Relaxed point defects in La2SnO2S3 (Pnma)

Each is one defect in a periodic cell, named by the atoms that it adds and removes. Nearby atoms may have rearranged, and its site needn't be the most stable one. Unless it was free, the lattice is the bulk crystal's, which may come from another functional.

Ca in place of one La atom (CaLa31O32S48Sn16, charge -1), loosely relaxed in r2SCAN:
128
Lattice="11.7894 0 0 5.8947 0 -11.7634 0 19.173 0" pbc="T T T"
La 13.251 1.227 -11.752
La 13.246 8.375 -11.752
S 13.296 4.816 -11.656
S 7.416 5.015 -11.654
La 7.35 8.361 -11.745
S 7.415 12.137 -11.673
S 13.309 12.144 -11.675
S 7.402 16.577 -11.699
S 13.3 16.593 -11.695
Sn 10.869 4.79 -11.355
Sn 16.79 4.811 -11.359
O 11.793 0.003 -10.291
O 14.727 0.008 -10.304
O 5.885 9.589 -10.281
O 8.837 9.588 -10.297
O 11.783 9.592 -10.283
O 14.73 9.59 -10.297
O 5.867 19.122 -10.262
O 8.864 19.124 -10.28
Sn 7.934 4.818 -9.248
Sn 13.837 4.806 -9.247
La 4.441 1.209 -8.864
La 10.275 1.207 -8.864
S 10.358 4.859 -8.936
S 16.256 4.851 -8.938
S 4.465 12.144 -8.905
S 10.356 12.144 -8.906
S 10.358 16.59 -8.889
S 16.24 16.592 -8.893
S 7.336 2.592 -8.799
S 13.225 2.585 -8.75
La 10.301 8.372 -8.832
La 16.198 8.361 -8.834
La 7.379 10.789 -8.809
La 13.276 10.792 -8.808
La 7.382 17.984 -8.836
La 13.277 17.988 -8.818
S 7.325 7.036 -8.692
S 13.215 7.027 -8.74
S 7.324 14.348 -8.713
S 13.217 14.332 -8.711
Sn 9.747 14.369 -8.405
Sn 15.641 14.368 -8.407
O 11.793 0.018 -7.365
O 14.744 0.019 -7.351
O 5.896 9.581 -7.357
O 11.794 9.578 -7.357
O 5.904 0.025 -7.349
O 8.841 0.026 -7.336
O 8.847 9.584 -7.34
O 14.741 9.574 -7.344
Sn 6.803 14.374 -6.297
Sn 12.696 14.369 -6.296
S 4.38 2.583 -5.958
S 10.28 2.583 -5.957
S 4.378 7.029 -5.962
S 10.272 7.03 -5.962
S 4.379 14.337 -5.991
S 10.273 14.332 -5.99
La 7.356 1.227 -5.87
La 13.25 1.221 -5.873
La 7.355 8.376 -5.865
La 13.248 8.372 -5.867
La 4.432 10.792 -5.893
La 10.33 10.795 -5.892
La 4.435 17.987 -5.893
La 10.326 17.989 -5.896
S 7.406 4.813 -5.763
S 13.303 4.818 -5.762
S 7.412 12.149 -5.797
S 13.309 12.145 -5.796
S 7.402 16.6 -5.803
S 13.295 16.596 -5.813
Sn 4.983 4.805 -5.459
Sn 10.881 4.805 -5.464
O 2.94 0.001 -4.431
O 5.891 0.002 -4.4
O 8.84 0.004 -4.414
O 11.787 0.003 -4.418
O 2.94 9.59 -4.418
O 5.888 9.593 -4.402
O 8.838 9.594 -4.416
O 11.785 9.591 -4.403
Sn 2.029 4.785 -3.336
Sn 7.932 4.799 -3.349
S 4.458 4.837 -3.047
S 10.356 4.835 -3.049
La 4.404 8.372 -2.95
S 4.467 12.137 -3.027
S 10.36 12.14 -3.029
S 4.462 16.584 -3.023
S 10.344 16.587 -3.016
La 4.383 1.204 -2.923
La 10.333 1.21 -2.922
S 7.329 2.577 -2.857
S 7.321 7.028 -2.863
S 13.214 7.023 -2.862
La 10.302 8.374 -2.948
La 1.485 10.791 -2.924
La 7.38 10.795 -2.928
La 1.485 17.979 -2.912
La 7.382 17.989 -2.922
S 1.448 2.569 -2.816
S 1.43 14.321 -2.837
S 7.321 14.327 -2.83
Sn 3.854 14.364 -2.53
Sn 9.745 14.363 -2.533
O 5.906 0.019 -1.472
O 8.842 0.023 -1.459
O 2.95 9.575 -1.462
O 5.897 9.579 -1.479
O 8.842 9.583 -1.462
O 11.79 9.578 -1.476
O 2.979 19.135 -1.493
O 11.767 19.136 -1.509
Sn 0.907 14.357 -0.423
Sn 6.801 14.367 -0.413
S 4.337 2.576 -0.058
S 10.326 2.58 -0.062
S 4.387 7.026 -0.088
S 10.232 7.031 -0.091
S 4.377 14.33 -0.114
S 10.273 14.325 -0.118
Ca 1.465 1.04 0.001
La 4.431 10.788 -0.011
La 10.327 10.792 -0.009
La 4.413 17.977 -0.012
La 10.349 17.983 -0.011

Ca in place of one La atom (CaLa31O32S48Sn16, charge +1), loosely relaxed in r2SCAN:
128
Lattice="11.7894 0 0 5.8947 0 -11.7634 0 19.173 0" pbc="T T T"
La 13.252 1.213 -11.755
Ca 7.689 1.343 -11.758
La 7.344 8.352 -11.751
S 7.398 4.917 -11.663
La 13.238 8.366 -11.75
S 7.38 12.139 -11.688
S 13.304 12.152 -11.69
S 7.419 16.587 -11.682
S 13.214 16.592 -11.66
S 13.291 4.829 -11.647
Sn 16.759 4.808 -11.368
Sn 10.876 4.802 -11.333
O 5.914 0.026 -11.023
O 11.811 -0.001 -10.266
O 5.88 9.587 -10.277
O 8.827 9.585 -10.293
O 11.774 9.586 -10.278
O 14.721 9.59 -10.291
O 8.89 19.146 -10.258
O 14.752 19.137 -10.295
Sn 7.911 4.792 -9.253
Sn 13.829 4.798 -9.241
La 16.128 1.284 -8.882
S 7.307 2.541 -8.85
S 10.336 4.779 -8.926
S 16.251 4.776 -8.938
S 10.354 12.164 -8.886
S 16.232 12.184 -8.876
S 10.38 16.615 -8.882
S 4.51 16.652 -8.928
La 10.321 1.218 -8.825
La 10.292 8.368 -8.823
La 16.192 8.364 -8.826
La 7.371 10.779 -8.808
La 13.265 10.777 -8.805
La 7.514 17.918 -8.838
La 13.265 17.973 -8.772
S 13.229 2.564 -8.743
S 7.321 7.012 -8.703
S 13.213 7.01 -8.712
S 7.347 14.465 -8.718
S 13.232 14.526 -8.695
Sn 9.767 14.387 -8.385
Sn 15.655 14.419 -8.417
O 5.91 0.023 -7.593
O 14.752 0.058 -7.357
O 5.891 9.574 -7.352
O 11.806 0.019 -7.283
O 8.841 9.579 -7.334
O 11.784 9.574 -7.348
O 14.735 9.573 -7.338
O 8.858 19.161 -7.339
Sn 6.802 14.419 -6.308
Sn 12.713 14.414 -6.277
S 4.361 2.539 -6.023
S 10.287 14.416 -5.969
S 4.381 14.534 -6.004
La 4.44 17.979 -5.956
La 7.35 1.23 -5.944
S 10.247 2.537 -5.946
S 4.374 6.995 -5.927
S 10.292 6.99 -5.926
La 7.352 8.371 -5.863
La 13.244 8.376 -5.861
La 4.427 10.788 -5.893
La 10.323 10.801 -5.89
La 13.253 1.23 -5.809
S 7.396 4.705 -5.778
S 7.383 12.187 -5.821
S 13.315 12.18 -5.829
S 7.45 16.649 -5.822
La 10.342 17.996 -5.826
S 13.303 4.638 -5.745
S 13.316 16.644 -5.742
Sn 4.972 4.762 -5.476
Sn 10.884 4.762 -5.451
O 5.891 0.005 -4.488
O 8.835 0.053 -4.415
O 2.937 9.591 -4.415
O 5.886 9.592 -4.404
O 8.834 9.598 -4.416
O 11.781 9.599 -4.401
O 2.944 19.143 -4.423
O 11.78 0.011 -4.178
Sn 7.92 4.77 -3.364
Sn 2.021 4.729 -3.318
S 4.453 4.66 -3.061
La 4.419 1.219 -2.964
S 10.343 4.698 -3.04
S 4.458 12.157 -3.038
S 10.346 12.162 -3.007
S 4.467 16.604 -3.041
S 10.383 16.634 -2.992
La 7.359 17.982 -2.974
La 10.214 1.299 -2.922
S 7.313 2.542 -2.855
S 7.325 6.998 -2.888
S 13.23 6.98 -2.899
La 4.4 8.376 -2.948
La 10.298 8.378 -2.948
La 1.48 10.792 -2.924
La 7.372 10.788 -2.927
La 1.598 17.935 -2.885
S 1.408 2.51 -2.761
S 1.424 14.403 -2.83
S 7.331 14.437 -2.846
Sn 3.848 14.378 -2.542
Sn 9.755 14.39 -2.531
O 5.92 0.009 -1.497
O 2.941 9.571 -1.463
O 5.89 9.573 -1.478
O 8.834 9.575 -1.464
O 11.785 9.573 -1.48
O 3.006 19.155 -1.501
O 8.861 19.15 -1.479
O 11.83 0.019 -0.785
Sn 0.918 14.369 -0.407
Sn 6.776 14.355 -0.44
S 4.429 2.562 -0.076
S 10.22 2.605 -0.079
S 4.364 7.017 -0.081
S 10.244 7.038 -0.072
S 4.362 14.356 -0.126
S 10.264 14.4 -0.107
La 4.421 10.781 -0.007
La 10.32 10.777 -0.004
La 10.117 17.713 -0.026
La 4.439 17.972 -0.007

Ca in place of one La atom (CaLa31O32S48Sn16, atomic moments summing to 0.7 μB), loosely relaxed in r2SCAN:
128
Lattice="11.7894 0 0 5.8947 0 -11.7634 0 19.173 0" pbc="T T T"
La 13.238 1.199 -11.749
Ca 7.683 1.349 -11.745
S 7.395 4.911 -11.658
La 7.346 8.365 -11.74
La 13.231 8.366 -11.74
S 7.387 12.145 -11.683
S 13.292 12.146 -11.693
S 7.415 16.573 -11.693
S 13.205 16.591 -11.66
S 13.286 4.868 -11.648
Sn 16.76 4.804 -11.359
Sn 10.873 4.81 -11.333
O 5.895 0.053 -10.99
O 5.88 9.587 -10.271
O 8.83 9.592 -10.285
O 11.769 9.59 -10.272
O 14.715 9.587 -10.286
O 8.879 19.139 -10.257
O 14.738 19.135 -10.285
O 11.798 19.162 -10.267
Sn 7.909 4.791 -9.249
Sn 13.826 4.805 -9.243
La 16.128 1.259 -8.898
S 10.331 4.799 -8.927
S 16.245 4.793 -8.931
S 10.356 12.155 -8.869
S 16.244 12.166 -8.898
S 4.505 16.646 -8.916
S 10.375 16.616 -8.872
La 10.317 1.207 -8.83
S 7.318 2.54 -8.833
S 13.23 2.572 -8.755
La 10.29 8.384 -8.815
La 16.19 8.38 -8.828
La 7.371 10.785 -8.806
La 13.265 10.781 -8.805
La 7.515 17.909 -8.837
La 13.26 17.973 -8.774
S 7.318 7.009 -8.707
S 13.211 7.012 -8.703
S 7.354 14.445 -8.695
S 13.242 14.5 -8.684
Sn 15.669 14.403 -8.452
Sn 9.778 14.383 -8.364
O 5.912 0.016 -7.592
O 14.758 0.055 -7.362
O 5.889 9.578 -7.351
O 11.807 0.026 -7.295
O 8.837 9.574 -7.331
O 11.789 9.572 -7.346
O 14.737 9.58 -7.337
O 8.857 19.162 -7.338
Sn 6.822 14.407 -6.279
Sn 12.736 14.407 -6.265
S 4.373 2.546 -6.025
S 10.25 2.553 -5.958
S 4.395 14.498 -6.029
La 7.347 1.223 -5.941
S 4.376 6.997 -5.931
S 10.281 6.991 -5.935
La 7.342 8.372 -5.862
La 13.252 8.369 -5.86
La 4.427 10.788 -5.883
La 10.322 10.771 -5.852
S 10.309 14.427 -5.936
La 4.44 17.986 -5.949
La 13.257 1.243 -5.823
S 7.394 4.708 -5.777
S 7.4 12.169 -5.812
S 13.306 12.164 -5.81
S 7.447 16.649 -5.828
S 13.316 16.647 -5.751
La 10.353 18.018 -5.804
S 13.3 4.646 -5.726
Sn 4.97 4.767 -5.471
Sn 10.878 4.77 -5.453
O 5.892 0.003 -4.485
O 8.825 0.085 -4.418
O 8.818 9.547 -4.42
O 11.795 9.542 -4.408
O 2.936 9.589 -4.414
O 5.883 9.59 -4.4
O 2.949 19.154 -4.429
O 11.818 0.091 -4.243
Sn 7.917 4.775 -3.359
Sn 2.027 4.742 -3.304
S 4.455 4.655 -3.059
La 4.416 1.204 -2.961
S 10.339 4.704 -3.043
S 4.458 12.151 -3.037
S 4.439 16.61 -3.046
La 7.37 17.97 -2.962
La 10.214 1.258 -2.902
S 7.316 2.551 -2.854
S 7.311 6.993 -2.88
S 13.229 6.983 -2.88
La 4.394 8.394 -2.943
La 10.295 8.371 -2.938
La 7.389 10.78 -2.915
La 13.24 10.779 -2.916
S 10.315 11.944 -2.94
S 7.378 14.482 -2.896
S 10.404 16.896 -2.907
La 1.572 17.954 -2.893
S 1.419 2.527 -2.759
Sn 9.92 14.398 -2.803
S 13.2 14.379 -2.845
Sn 3.846 14.373 -2.536
O 5.901 -0.001 -1.497
O 8.818 0.017 -1.451
O 11.795 9.528 -1.461
O 2.941 9.577 -1.453
O 5.883 9.572 -1.468
O 2.986 19.16 -1.497
O 8.818 9.524 -1.444
O 11.802 0.045 -0.753
Sn 6.836 14.354 -0.53
Sn 0.862 14.362 -0.424
S 10.243 14.41 -0.222
S 4.431 2.569 -0.068
S 10.195 2.613 -0.072
S 4.356 7.022 -0.081
S 10.251 7.027 -0.067
S 4.407 14.364 -0.14
La 4.42 10.794 -0.003
La 10.311 10.78 -0.021
La 10.116 17.697 -0.034
La 4.425 17.956 -0.015
